Relaxed crystal structures

Ni5PdSbTe2 (I4mm), relaxed in r2SCAN:
{"group": "I4mm", "cell": {"a": 3.886, "c": 19.275}, "sites": [["Ni", "2a", 0, 0, 0], ["Ni", "4b", 0, 0.5, 0.0871], ["Ni", "4b", 0, 0.5, 0.4117], ["Pd", "2a", 0, 0, 0.3063], ["Sb", "2a", 0, 0, 0.4991], ["Te", "2a", 0, 0, 0.1672], ["Te", "2a", 0, 0, 0.8249]]}

Mn2Pd4InSb (P4/mmm), relaxed in r2SCAN:
{"group": "P4/mmm", "cell": {"a": 4.533, "c": 6.379}, "sites": [["In", "1a", 0, 0, 0], ["Sb", "1d", 0.5, 0.5, 0.5], ["Mn", "1c", 0.5, 0.5, 0], ["Mn", "1b", 0, 0, 0.5], ["Pd", "4i", 0, 0.5, 0.2512]]}

Mg2Pd4AlSb (P4/mmm), relaxed in r2SCAN:
{"group": "P4/mmm", "cell": {"a": 4.379, "c": 6.662}, "sites": [["Al", "1a", 0, 0, 0], ["Sb", "1d", 0.5, 0.5, 0.5], ["Mg", "1c", 0.5, 0.5, 0], ["Mg", "1b", 0, 0, 0.5], ["Pd", "4i", 0, 0.5, 0.2285]]}

MgMn2Pd4Sb (P4/mmm), relaxed in r2SCAN:
{"group": "P4/mmm", "cell": {"a": 4.51, "c": 6.284}, "sites": [["Mg", "1a", 0, 0, 0], ["Sb", "1d", 0.5, 0.5, 0.5], ["Mn", "1c", 0.5, 0.5, 0], ["Mn", "1b", 0, 0, 0.5], ["Pd", "4i", 0, 0.5, 0.2463]]}

Mn2Pd4AlSb (P4/mmm), relaxed in r2SCAN:
{"group": "P4/mmm", "cell": {"a": 4.256, "c": 6.883}, "sites": [["Al", "1a", 0, 0, 0], ["Sb", "1d", 0.5, 0.5, 0.5], ["Mn", "1c", 0.5, 0.5, 0], ["Mn", "1b", 0, 0, 0.5], ["Pd", "4i", 0, 0.5, 0.2265]]}

MgRhPdSb (F-43m), no spin, relaxed in r2SCAN:
{"group": "F-43m", "cell": {"a": 6.395}, "sites": [["Mg", "4a", 0, 0, 0], ["Sb", "4b", 0.5, 0.5, 0.5], ["Pd", "4c", 0.25, 0.25, 0.25], ["Rh", "4d", 0.75, 0.75, 0.75]]}

Pd6SnSb (Fm-3m), relaxed in r2SCAN:
{"group": "Fm-3m", "cell": {"a": 8.021}, "sites": [["Sb", "4a", 0, 0, 0], ["Sn", "4b", 0.5, 0.5, 0.5], ["Pd", "24d", 0, 0.25, 0.25]]}
